Relaxed crystal structures

TiGeSi (Cmcm), relaxed in PBE:
{"group": "Cmcm", "cell": {"a": 3.598, "b": 14.097, "c": 3.635}, "sites": [["Ti", "4c", 0, 0.1085, 0.25], ["Si", "4c", 0, 0.75, 0.25], ["Ge", "4c", 0, 0.4352, 0.25]]}

Sc3Ti2AlGe2 (Cmcm), relaxed in PBE:
{"group": "Cmcm", "cell": {"a": 13.835, "b": 7.905, "c": 5.525}, "sites": [["Ti", "8e", 0.329, 0, 0], ["Sc", "4c", 0, 0.2293, 0.25], ["Sc", "8g", 0.1238, 0.8771, 0.25], ["Al", "4c", 0, 0.5867, 0.25], ["Ge", "8g", 0.3018, 0.6993, 0.25]]}

ScTi2AlGe (P4/nmm), relaxed in PBE:
{"group": "P4/nmm", "origin": 2, "cell": {"a": 3.946, "c": 11.382}, "sites": [["Al", "2c", 0.25, 0.25, -0.0009], ["Ti", "4f", 0.75, 0.25, 0.1779], ["Ge", "2c", 0.25, 0.25, 0.3479], ["Sc", "2c", 0.25, 0.25, 0.5979]]}

Sc3Ti3Al2Ge2 (Pmm2), relaxed in PBE:
{"group": "Pmm2", "cell": {"a": 4.019, "b": 3.988, "c": 11.47}, "sites": [["Al", "1a", 0, 0, -0.0012], ["Al", "1d", 0.5, 0.5, 0], ["Sc", "1c", 0.5, 0, 0.1866], ["Ti", "1b", 0, 0.5, 0.182], ["Ge", "1a", 0, 0, 0.3601], ["Sc", "1d", 0.5, 0.5, 0.4121], ["Sc", "1a", 0, 0, 0.6065], ["Ge", "1d", 0.5, 0.5, 0.6589], ["Ti", "1c", 0.5, 0, 0.825], ["Ti", "1b", 0, 0.5, 0.828]]}

Sc3Ti3Al2Ge2 (P21/m), relaxed in PBE:
{"group": "P2_1/m", "cell": {"a": 8.027, "b": 3.992, "c": 11.468, "beta": 90.02}, "sites": [["Sc", "2e", 0.1242, 0.75, 0.1819], ["Ti", "2e", 0.6253, 0.75, 0.1761], ["Ti", "2e", 0.8631, 0.25, 0.1789], ["Ti", "2e", 0.3865, 0.25, 0.1791], ["Ge", "2e", 0.8698, 0.75, 0.3506], ["Ge", "2e", 0.3801, 0.75, 0.3502], ["Sc", "2e", 0.1256, 0.25, 0.4033], ["Sc", "2e", 0.6246, 0.25, 0.4029], ["Al", "2e", 0.8722, 0.75, -0.0003], ["Al", "2e", 0.3776, 0.75, 0.9998]]}

Sc2TiAlGe (P4mm), relaxed in PBE:
{"group": "P4mm", "cell": {"a": 4.052, "c": 11.55}, "sites": [["Al", "1a", 0, 0, -0.0001], ["Al", "1b", 0.5, 0.5, 0], ["Sc", "2c", 0.5, 0, 0.1906], ["Ge", "1a", 0, 0, 0.3699], ["Sc", "1b", 0.5, 0.5, 0.4207], ["Sc", "1a", 0, 0, 0.614], ["Ge", "1b", 0.5, 0.5, 0.6652], ["Ti", "2c", 0.5, 0, 0.8304]]}

ScTi2AlGe (I4/mmm), relaxed in PBE:
{"group": "I4/mmm", "cell": {"a": 3.946, "c": 22.752}, "sites": [["Al", "2a", 0, 0, 0], ["Al", "2b", 0, 0, 0.5], ["Ti", "8g", 0, 0.5, 0.0889], ["Ge", "4e", 0, 0, 0.1741], ["Sc", "4e", 0, 0, 0.2994]]}

Sc3Ti3Al2Ge2 (P4mm), relaxed in PBE:
{"group": "P4mm", "cell": {"a": 3.992, "c": 22.961}, "sites": [["Al", "1a", 0, 0, 0.0008], ["Al", "1b", 0.5, 0.5, 0], ["Sc", "2c", 0.5, 0, 0.0975], ["Ge", "1a", 0, 0, 0.1887], ["Sc", "1b", 0.5, 0.5, 0.2143], ["Sc", "1a", 0, 0, 0.3114], ["Ge", "1b", 0.5, 0.5, 0.3377], ["Ti", "2c", 0.5, 0, 0.4215], ["Al", "1a", 0, 0, 0.5088], ["Al", "1b", 0.5, 0.5, 0.5088], ["Ti", "2c", 0.5, 0, 0.596], ["Ge", "1b", 0.5, 0.5, 0.6799], ["Sc", "1a", 0, 0, 0.7058], ["Sc", "1b", 0.5, 0.5, 0.8039], ["Ge", "1a", 0, 0, 0.8297], ["Ti", "2c", 0.5, 0, 0.9138]]}
